Relaxed crystal structures

TbMgNi (Cmcm), relaxed in r2SCAN:
{"group": "Cmcm", "cell": {"a": 3.638, "b": 17.718, "c": 3.937}, "sites": [["Tb", "4c", 0, 0.0868, 0.25], ["Mg", "4c", 0, 0.2966, 0.25], ["Ni", "4c", 0, 0.4577, 0.25]]}

Tb2Ni2Zn (Immm), relaxed in r2SCAN:
{"group": "Immm", "cell": {"a": 4.224, "b": 5.325, "c": 8.07}, "sites": [["Tb", "4i", 0, 0, 0.298], ["Ni", "4g", 0, 0.2677, 0], ["Zn", "2b", 0, 0.5, 0.5]]}

Tb2Ni2Zn (Immm), relaxed in PBEsol:
{"group": "Immm", "cell": {"a": 4.18, "b": 5.272, "c": 8.03}, "sites": [["Tb", "4i", 0, 0, 0.2986], ["Ni", "4g", 0, 0.2671, 0], ["Zn", "2b", 0, 0.5, 0.5]]}

TbNiZn (P-62m), relaxed in r2SCAN:
{"group": "P-62m", "cell": {"a": 6.991, "c": 3.731}, "sites": [["Tb", "3f", 0.411, 0, 0], ["Ni", "1a", 0, 0, 0], ["Ni", "2d", "1/3", "2/3", 0.5], ["Zn", "3g", 0.7608, 0, 0.5]]}

TbNiAl (P-62m), relaxed in r2SCAN:
{"group": "P-62m", "cell": {"a": 6.885, "c": 3.944}, "sites": [["Tb", "3f", 0.4179, 0, 0], ["Ni", "1a", 0, 0, 0], ["Ni", "2d", "1/3", "2/3", 0.5], ["Al", "3g", 0.7682, 0, 0.5]]}

TbNi2B2C (I4/mmm), relaxed in r2SCAN:
{"group": "I4/mmm", "cell": {"a": 3.539, "c": 10.321}, "sites": [["Tb", "2a", 0, 0, 0], ["Ni", "4d", 0, 0.5, 0.25], ["B", "4e", 0, 0, 0.3554], ["C", "2b", 0, 0, 0.5]]}

TbNi2Si2 (I4/mmm), relaxed in r2SCAN:
{"group": "I4/mmm", "cell": {"a": 3.96, "c": 9.451}, "sites": [["Tb", "2a", 0, 0, 0], ["Ni", "4d", 0, 0.5, 0.25], ["Si", "4e", 0, 0, 0.3714]]}
